Relaxed structures from a DFT study of TiCp2Me2 adsorbed on bare Cu(111)

They can include metastable forms and reference structures, such as a clean host or a free molecule. Learned potentials proposed many of the starting structures, and made any amorphous part.

A slab (C12Cu64H16Ti), relaxed in r2SCAN+rVV10 with the first 32 atoms held:
93
Lattice="10.07 0 0 -5.035 8.7209 0 0 0 27" pbc="T T F"
Cu 0 1.454 5
Cu 2.518 1.454 5
Cu 5.035 1.454 5
Cu 7.553 1.454 5
Cu -1.259 3.634 5
Cu 1.259 3.634 5
Cu 3.776 3.634 5
Cu 6.294 3.634 5
Cu -2.518 5.814 5
Cu 0 5.814 5
Cu 2.518 5.814 5
Cu 5.035 5.814 5
Cu -3.776 7.994 5
Cu -1.259 7.994 5
Cu 1.259 7.994 5
Cu 3.776 7.994 5
Cu 1.259 0.727 7.056
Cu 3.776 0.727 7.056
Cu 6.294 0.727 7.056
Cu 8.811 0.727 7.056
Cu 0 2.907 7.056
Cu 2.518 2.907 7.056
Cu 5.035 2.907 7.056
Cu 7.553 2.907 7.056
Cu -1.259 5.087 7.056
Cu 1.259 5.087 7.056
Cu 3.776 5.087 7.056
Cu 6.294 5.087 7.056
Cu -2.518 7.267 7.056
Cu 0 7.267 7.056
Cu 2.518 7.267 7.056
Cu 5.035 7.267 7.056
Cu 2.483 0.019 9.105
Cu 4.992 0.021 9.103
Cu 7.52 0.023 9.09
Cu 10.032 0.022 9.093
Cu 1.22 2.2 9.091
Cu 3.739 2.202 9.097
Cu 6.259 2.202 9.095
Cu 8.775 2.2 9.094
Cu -0.037 4.384 9.103
Cu 2.481 4.381 9.096
Cu 4.999 4.383 9.098
Cu 7.516 4.378 9.091
Cu -1.289 6.566 9.12
Cu 1.218 6.557 9.101
Cu 3.741 6.564 9.093
Cu 6.254 6.564 9.09
Cu -0.049 1.479 11.127
Cu 2.466 1.494 11.123
Cu 4.995 1.496 11.119
Cu 7.506 1.48 11.134
Cu -1.315 3.647 11.117
Cu 1.223 3.647 11.12
Cu 3.733 3.663 11.135
Cu 6.245 3.66 11.138
Cu -2.586 5.831 11.098
Cu 2.489 5.84 11.118
Cu 4.986 5.841 11.137
Cu -3.838 8.019 11.118
Cu 1.228 8.028 11.102
Cu 3.73 8.022 11.136
Cu -0.034 5.826 11.154
Cu -1.311 8.039 11.16
H 0.419 6.103 13.14
H -0.73 8.266 13.172
H -1.081 5.095 13.363
H -2.386 7.56 13.403
C -0.152 5.446 13.826
C -1.572 8.122 13.876
H 1.381 8.623 13.897
H 0.475 4.583 14.064
H 3.094 0.391 14.156
H 6.875 5.302 14.36
H 2.275 6.26 14.755
C 1.239 8.217 14.89
C -2.8 5.607 15.32
C 1.705 6.966 15.339
Ti -0.706 6.837 15.388
H -3.689 7.624 15.583
C 5.565 0.11 15.947
H 5.07 1.069 15.901
H -1.492 3.9 15.877
C -3.049 6.84 15.956
C -1.892 4.874 16.114
C 1.277 6.797 16.676
C -2.287 6.879 17.143
C 0.566 7.962 17.056
C -1.575 5.655 17.245
H 1.476 5.939 17.3
H -2.266 7.69 17.853
H -0.907 5.376 18.044
H 0.12 8.144 18.02

A slab (C12Cu64H16Ti), relaxed in r2SCAN+rVV10 with the first 32 atoms held:
93
Lattice="10.07 0 0 -5.035 8.7209 0 0 0 27" pbc="T T F"
Cu 0 1.454 5
Cu 2.518 1.454 5
Cu 5.035 1.454 5
Cu 7.553 1.454 5
Cu -1.259 3.634 5
Cu 1.259 3.634 5
Cu 3.776 3.634 5
Cu 6.294 3.634 5
Cu -2.518 5.814 5
Cu 0 5.814 5
Cu 2.518 5.814 5
Cu 5.035 5.814 5
Cu -3.776 7.994 5
Cu -1.259 7.994 5
Cu 1.259 7.994 5
Cu 3.776 7.994 5
Cu 1.259 0.727 7.056
Cu 3.776 0.727 7.056
Cu 6.294 0.727 7.056
Cu 8.811 0.727 7.056
Cu 0 2.907 7.056
Cu 2.518 2.907 7.056
Cu 5.035 2.907 7.056
Cu 7.553 2.907 7.056
Cu -1.259 5.087 7.056
Cu 1.259 5.087 7.056
Cu 3.776 5.087 7.056
Cu 6.294 5.087 7.056
Cu -2.518 7.267 7.056
Cu 0 7.267 7.056
Cu 2.518 7.267 7.056
Cu 5.035 7.267 7.056
Cu 2.477 0.016 9.101
Cu 5 0.023 9.093
Cu 7.513 0.023 9.09
Cu 10.04 0.024 9.119
Cu 1.215 2.201 9.102
Cu 3.743 2.203 9.09
Cu 6.255 2.202 9.094
Cu 8.776 2.199 9.104
Cu -0.037 4.382 9.097
Cu 2.482 4.382 9.096
Cu 4.998 4.379 9.094
Cu 7.513 4.38 9.092
Cu -1.295 6.561 9.097
Cu 1.222 6.562 9.098
Cu 3.739 6.558 9.09
Cu 6.257 6.564 9.104
Cu 2.484 1.489 11.102
Cu 4.987 1.48 11.135
Cu 7.489 1.478 11.119
Cu -1.311 3.674 11.122
Cu 1.217 3.674 11.12
Cu 3.729 3.66 11.135
Cu 6.244 3.659 11.127
Cu -2.554 5.827 11.121
Cu -0.043 5.842 11.135
Cu 2.468 5.84 11.138
Cu 4.979 5.828 11.117
Cu -1.287 8.02 11.118
Cu 1.21 8.02 11.136
Cu 3.709 8.009 11.097
Cu -0.054 1.496 11.157
Cu -3.809 8.006 11.158
H 0.395 1.753 13.2
H -3.281 8.354 13.167
H 5.334 7.274 13.347
H 8.902 0.84 13.367
H 2.623 1.973 13.845
C -3.836 7.667 13.835
C -0.444 1.492 13.873
H -3.176 6.832 14.082
H -0.948 2.421 14.154
H 3.195 7.287 14.316
C 2.429 1.686 14.872
H -1.491 8.498 15.053
C 3.554 7.608 15.284
Ti 0.507 0.28 15.394
C 2.907 0.522 15.505
H 7.541 0.823 15.567
H 1.092 3.309 15.588
C 1.616 2.387 15.789
H 4.985 6 15.833
C 8.237 0.086 15.936
C 4.509 6.937 16.079
C 2.385 0.493 16.817
C 1.591 1.655 16.994
C 8.98 0.166 17.134
C 4.751 7.722 17.225
H -2.458 8.454 17.557
H 8.925 0.962 17.859
H 1.068 1.933 17.895
H 5.425 7.478 18.03

A slab (C12Cu64H16Ti), relaxed in r2SCAN+rVV10 with the first 32 atoms held:
93
Lattice="10.07 0 0 -5.035 8.7209 0 0 0 27" pbc="T T F"
Cu 0 1.454 5
Cu 2.518 1.454 5
Cu 5.035 1.454 5
Cu 7.553 1.454 5
Cu -1.259 3.634 5
Cu 1.259 3.634 5
Cu 3.776 3.634 5
Cu 6.294 3.634 5
Cu -2.518 5.814 5
Cu 0 5.814 5
Cu 2.518 5.814 5
Cu 5.035 5.814 5
Cu -3.776 7.994 5
Cu -1.259 7.994 5
Cu 1.259 7.994 5
Cu 3.776 7.994 5
Cu 1.259 0.727 7.056
Cu 3.776 0.727 7.056
Cu 6.294 0.727 7.056
Cu 8.811 0.727 7.056
Cu 0 2.907 7.056
Cu 2.518 2.907 7.056
Cu 5.035 2.907 7.056
Cu 7.553 2.907 7.056
Cu -1.259 5.087 7.056
Cu 1.259 5.087 7.056
Cu 3.776 5.087 7.056
Cu 6.294 5.087 7.056
Cu -2.518 7.267 7.056
Cu 0 7.267 7.056
Cu 2.518 7.267 7.056
Cu 5.035 7.267 7.056
Cu 2.477 0.024 9.089
Cu 5.004 0.021 9.105
Cu 7.513 0.021 9.106
Cu 10.034 0.022 9.093
Cu 1.222 2.201 9.094
Cu 3.736 2.202 9.094
Cu 6.256 2.202 9.099
Cu 8.777 2.2 9.094
Cu -0.037 4.384 9.105
Cu 2.481 4.379 9.09
Cu 4.998 4.382 9.096
Cu 7.515 4.383 9.099
Cu -1.293 6.558 9.103
Cu 1.215 6.568 9.121
Cu 3.742 6.564 9.089
Cu 6.256 6.564 9.094
Cu -0.043 1.479 11.128
Cu 2.47 1.48 11.134
Cu 4.979 1.498 11.12
Cu 7.511 1.496 11.121
Cu 1.222 3.648 11.121
Cu -1.314 3.651 11.123
Cu 3.731 3.661 11.137
Cu 6.242 3.666 11.137
Cu -2.581 5.841 11.123
Cu 2.491 5.83 11.097
Cu 4.99 5.841 11.135
Cu -3.822 8.023 11.134
Cu -1.322 8.029 11.106
Cu 3.747 8.019 11.117
Cu -0.058 5.829 11.153
Cu 1.217 8.038 11.164
H -0.539 6.064 13.22
H 0.614 8.3 13.176
H 2.283 7.583 13.321
H 1.02 5.146 13.364
C 1.5 8.164 13.825
C 0.108 5.464 13.887
H -1.874 7.813 13.935
H 6.932 0.431 14.072
H -0.452 4.572 14.18
H 3.372 5.737 14.256
C -1.482 7.818 14.945
H 4.639 1.03 15.023
C 2.928 5.874 15.233
Ti 0.727 6.888 15.394
C 4.341 0.116 15.514
H 1.786 3.991 15.509
H -2.168 5.863 15.75
H 3.606 7.913 15.799
C 2.081 4.957 15.887
C -1.631 6.787 15.899
C 3.041 7.026 16.042
C -0.343 8.437 16.823
C 1.66 5.542 17.101
C -0.935 7.17 17.064
C 2.262 6.822 17.2
H 5.288 0.282 17.521
H 1.012 5.084 17.831
H -0.865 6.603 17.978
H 2.145 7.516 18.017

A slab (C12Cu64H16Ti), relaxed in r2SCAN+rVV10 with the first 32 atoms held:
93
Lattice="10.07 0 0 -5.035 8.7209 0 0 0 27" pbc="T T F"
Cu 0 1.454 5
Cu 2.518 1.454 5
Cu 5.035 1.454 5
Cu 7.553 1.454 5
Cu -1.259 3.634 5
Cu 1.259 3.634 5
Cu 3.776 3.634 5
Cu 6.294 3.634 5
Cu -2.518 5.814 5
Cu 0 5.814 5
Cu 2.518 5.814 5
Cu 5.035 5.814 5
Cu -3.776 7.994 5
Cu -1.259 7.994 5
Cu 1.259 7.994 5
Cu 3.776 7.994 5
Cu 1.259 0.727 7.056
Cu 3.776 0.727 7.056
Cu 6.294 0.727 7.056
Cu 8.811 0.727 7.056
Cu 0 2.907 7.056
Cu 2.518 2.907 7.056
Cu 5.035 2.907 7.056
Cu 7.553 2.907 7.056
Cu -1.259 5.087 7.056
Cu 1.259 5.087 7.056
Cu 3.776 5.087 7.056
Cu 6.294 5.087 7.056
Cu -2.518 7.267 7.056
Cu 0 7.267 7.056
Cu 2.518 7.267 7.056
Cu 5.035 7.267 7.056
Cu 2.48 0.021 9.1
Cu 4.997 0.02 9.102
Cu 7.518 0.019 9.093
Cu 10.031 0.02 9.091
Cu 1.222 2.2 9.093
Cu 3.739 2.203 9.098
Cu 6.256 2.201 9.097
Cu 8.774 2.204 9.108
Cu -0.045 4.378 9.111
Cu 2.483 4.383 9.091
Cu 4.995 4.383 9.093
Cu 7.523 4.376 9.109
Cu -1.296 6.565 9.096
Cu 1.225 6.563 9.095
Cu 3.74 6.562 9.094
Cu 6.253 6.563 9.091
Cu -0.037 1.463 11.117
Cu 2.472 1.482 11.135
Cu 4.985 1.483 11.135
Cu 7.496 1.466 11.117
Cu 1.231 3.659 11.111
Cu 3.729 3.662 11.139
Cu 6.228 3.659 11.115
Cu 2.477 5.84 11.13
Cu 4.984 5.841 11.132
Cu -2.579 5.85 11.104
Cu -0.035 5.853 11.111
Cu -3.829 8.021 11.128
Cu -1.308 8.034 11.132
Cu 1.218 8.024 11.127
Cu 3.73 8.017 11.131
Cu -1.307 3.648 11.174
H -0.239 3.627 13.243
H -2.062 3.732 13.191
H -0.186 6.306 13.41
H -1.982 6.397 13.39
C -1.178 3.425 13.776
H -1.248 2.353 13.979
H 6.128 4.926 14.024
C -1.086 6.472 14.023
H 1.659 4.961 14.17
H -1.038 7.495 14.407
C 6.497 4.882 15.041
C 1.243 4.839 15.161
H 1.002 2.638 15.312
H 6.661 2.699 15.407
Ti -1.173 4.832 15.428
H -3.341 7.027 15.557
C 0.883 3.614 15.758
C 6.788 3.709 15.767
C -3.243 5.992 15.844
H 1.041 6.933 15.868
C 0.904 5.879 16.051
C 0.311 3.893 17.017
C 7.306 4.09 17.023
C -2.738 5.508 17.07
C 0.328 5.3 17.201
H -0.054 3.164 17.723
H 7.614 3.424 17.812
H -2.412 6.111 17.903
H -0.023 5.829 18.072

A slab (C12Cu64H16Ti), relaxed in rev-vdW-DF2 with the first 32 atoms held:
93
Lattice="10.204 0 0 -5.102 8.8369 0 0 0 27.3591" pbc="T T F"
Cu 0 1.473 5.066
Cu 2.551 1.473 5.066
Cu 5.102 1.473 5.066
Cu 7.653 1.473 5.066
Cu -1.276 3.682 5.066
Cu 1.276 3.682 5.066
Cu 3.826 3.682 5.066
Cu 6.378 3.682 5.066
Cu -2.551 5.891 5.066
Cu 0 5.891 5.066
Cu 2.551 5.891 5.066
Cu 5.102 5.891 5.066
Cu -3.826 8.1 5.066
Cu -1.276 8.1 5.066
Cu 1.276 8.1 5.066
Cu 3.826 8.1 5.066
Cu 1.276 0.737 7.15
Cu 3.826 0.737 7.15
Cu 6.378 0.737 7.15
Cu 8.928 0.737 7.15
Cu 0 2.946 7.15
Cu 2.551 2.946 7.15
Cu 5.102 2.946 7.15
Cu 7.653 2.946 7.15
Cu -1.276 5.155 7.15
Cu 1.276 5.155 7.15
Cu 3.826 5.155 7.15
Cu 6.378 5.155 7.15
Cu -2.551 7.364 7.15
Cu 0 7.364 7.15
Cu 2.552 7.364 7.15
Cu 5.102 7.364 7.15
Cu 2.515 0.021 9.21
Cu 5.071 0.021 9.217
Cu 7.621 0.021 9.219
Cu 10.172 0.02 9.215
Cu 1.243 2.228 9.214
Cu 3.791 2.229 9.214
Cu 6.343 2.23 9.218
Cu 8.897 2.228 9.214
Cu -0.034 4.44 9.223
Cu 2.518 4.434 9.208
Cu 5.069 4.438 9.215
Cu 7.619 4.439 9.218
Cu -1.307 6.644 9.222
Cu 1.236 6.649 9.229
Cu 3.797 6.65 9.209
Cu 6.343 6.649 9.214
Cu 2.528 5.907 11.242
Cu -0.037 1.496 11.278
Cu 2.511 1.496 11.284
Cu 5.055 1.507 11.274
Cu 7.615 1.509 11.272
Cu -1.324 3.699 11.271
Cu 1.243 3.696 11.269
Cu 3.789 3.705 11.283
Cu 6.332 3.709 11.287
Cu -2.604 5.916 11.274
Cu -0.049 5.91 11.297
Cu 5.064 5.914 11.284
Cu -3.865 8.125 11.284
Cu -1.325 8.133 11.263
Cu 1.237 8.14 11.277
Cu 3.798 8.123 11.272
H -0.317 6.204 13.424
H 1.07 8.393 13.473
H 1.164 5.145 13.574
H 2.681 7.568 13.645
C 0.267 5.529 14.091
H -1.196 8.53 14.141
C 1.907 8.156 14.168
H -0.375 4.677 14.362
H 7.453 0.277 14.484
H 3.391 5.291 14.49
C -0.978 8.241 15.17
H -2.063 6.302 15.368
C 3.012 5.549 15.479
Ti 0.979 6.869 15.65
C -1.423 7.061 15.81
H 5.445 1.062 15.871
H 1.631 3.854 15.929
H 4.002 7.509 15.881
C 4.943 0.121 16.076
C 2.073 4.8 16.229
C 3.321 6.726 16.202
C -0.873 7.038 17.116
C -0.094 8.219 17.282
C 1.795 5.515 17.418
C 2.567 6.712 17.401
H -1.039 6.269 17.864
H 1.122 5.2 18.211
H 2.595 7.469 18.178
H 0.442 8.51 18.18

A slab (C12Cu64H16Ti), relaxed in vdW-DF2 with the first 32 atoms held:
93
Lattice="10.6168 0 0 -5.3084 9.1944 0 0 0 28.4661" pbc="T T F"
Cu 0 1.533 5.271
Cu 2.655 1.533 5.271
Cu 5.308 1.533 5.271
Cu 7.963 1.533 5.271
Cu -1.327 3.831 5.271
Cu 1.327 3.831 5.271
Cu 3.981 3.831 5.271
Cu 6.636 3.831 5.271
Cu -2.655 6.13 5.271
Cu 0 6.13 5.271
Cu 2.655 6.13 5.271
Cu 5.308 6.13 5.271
Cu -3.981 8.428 5.271
Cu -1.327 8.428 5.271
Cu 1.327 8.428 5.271
Cu 3.981 8.428 5.271
Cu 1.327 0.766 7.439
Cu 3.981 0.766 7.439
Cu 6.636 0.766 7.439
Cu 9.289 0.766 7.439
Cu 0 3.065 7.439
Cu 2.655 3.065 7.439
Cu 5.308 3.065 7.439
Cu 7.963 3.065 7.439
Cu -1.327 5.363 7.439
Cu 1.327 5.363 7.439
Cu 3.981 5.363 7.439
Cu 6.636 5.363 7.439
Cu -2.655 7.662 7.439
Cu 0 7.662 7.439
Cu 2.655 7.662 7.439
Cu 5.308 7.662 7.439
Cu 2.629 0.015 9.586
Cu 5.284 0.016 9.586
Cu 7.942 0.015 9.589
Cu 10.596 0.014 9.588
Cu 1.305 2.31 9.589
Cu 3.957 2.312 9.588
Cu 6.611 2.314 9.589
Cu 9.268 2.312 9.588
Cu -0.024 4.609 9.59
Cu 2.632 4.606 9.583
Cu 5.285 4.61 9.589
Cu 7.938 4.611 9.59
Cu -1.353 6.909 9.587
Cu 1.303 6.91 9.589
Cu 3.962 6.911 9.583
Cu 6.612 6.911 9.587
Cu -0.021 1.546 11.745
Cu 5.282 1.551 11.745
Cu 7.94 1.553 11.738
Cu -1.356 3.841 11.739
Cu 1.309 3.839 11.738
Cu -2.684 6.145 11.743
Cu -0.031 6.144 11.732
Cu 2.642 6.136 11.711
Cu 5.288 6.141 11.748
Cu -1.356 8.447 11.739
Cu 1.301 8.45 11.727
Cu 3.967 8.441 11.736
Cu 2.632 1.545 11.752
Cu 3.961 3.844 11.751
Cu 6.609 3.846 11.752
Cu -4.002 8.442 11.751
H -0.15 6.137 14.281
H 1.505 8.51 14.276
H 2.977 7.529 14.535
H 1.255 5.066 14.558
H -1.036 8.581 14.834
C 0.401 5.558 15.032
C 2.24 8.177 15.019
H -0.268 4.787 15.427
H 2.755 9.061 15.408
H 3.596 5.2 15.66
C -0.829 8.415 15.882
H -1.976 6.556 16.323
H 5.853 0.903 16.386
Ti 1.145 6.999 16.52
C 3.173 5.536 16.595
C 5.324 0.017 16.699
C -1.317 7.338 16.666
H 4.231 7.466 16.954
H 1.686 3.942 17.066
C 2.152 4.877 17.33
C 3.498 6.742 17.27
C -0.766 7.458 17.969
C 0.061 8.622 17.99
C 2.67 6.838 18.42
C 1.836 5.68 18.458
H -0.959 6.801 18.801
H 0.603 9.001 18.841
H 2.687 7.633 19.147
H 1.11 5.445 19.219

The free adsorbate (C12H16Ti), relaxed in rev-vdW-DF2:
29
C12H16Ti
Ti -0.033 -0.061 0.022
C -1.795 0.903 -1.315
C -1.469 -0.334 -1.916
C -0.135 -0.263 -2.382
C 0.37 1.019 -2.064
C -0.659 1.742 -1.399
H -2.742 1.155 -0.848
H -2.113 -1.208 -1.961
H 0.413 -1.063 -2.872
H 1.363 1.39 -2.3
H -0.594 2.764 -1.039
C 1.119 -0.309 2.143
C 2.095 -0.351 1.121
C 2.095 0.904 0.467
C 1.119 1.726 1.097
C 0.519 0.972 2.133
H 0.839 -1.137 2.788
H 2.716 -1.204 0.867
H 2.743 1.193 -0.354
H 0.886 2.755 0.84
H -0.281 1.307 2.786
C 0.391 -2.169 -0.276
H 0.52 -2.653 0.704
H 1.298 -2.361 -0.871
H -0.457 -2.641 -0.796
C -1.813 -0.454 1.199
H -1.539 -1.038 2.09
H -2.524 -1.039 0.595
H -2.33 0.458 1.541

The free adsorbate (C12H16Ti), relaxed in vdW-DF2:
29
C12H16Ti
Ti -0.046 -0.086 0.03
C -1.778 0.998 -1.387
C -1.551 -0.283 -1.956
C -0.217 -0.323 -2.438
C 0.389 0.929 -2.157
C -0.581 1.749 -1.508
H -2.692 1.332 -0.925
H -2.257 -1.097 -1.982
H 0.258 -1.164 -2.915
H 1.396 1.216 -2.413
H -0.436 2.767 -1.183
C 1.21 -0.326 2.178
C 2.172 -0.265 1.136
C 2.085 1.017 0.534
C 1.066 1.751 1.21
C 0.532 0.919 2.228
H 1.001 -1.184 2.797
H 2.837 -1.06 0.842
H 2.696 1.378 -0.278
H 0.77 2.767 1.002
H -0.263 1.181 2.907
C 0.397 -2.22 -0.252
H 0.53 -2.691 0.725
H 1.302 -2.393 -0.842
H -0.443 -2.695 -0.765
C -1.86 -0.492 1.202
H -1.592 -1.075 2.086
H -2.559 -1.07 0.592
H -2.366 0.42 1.532
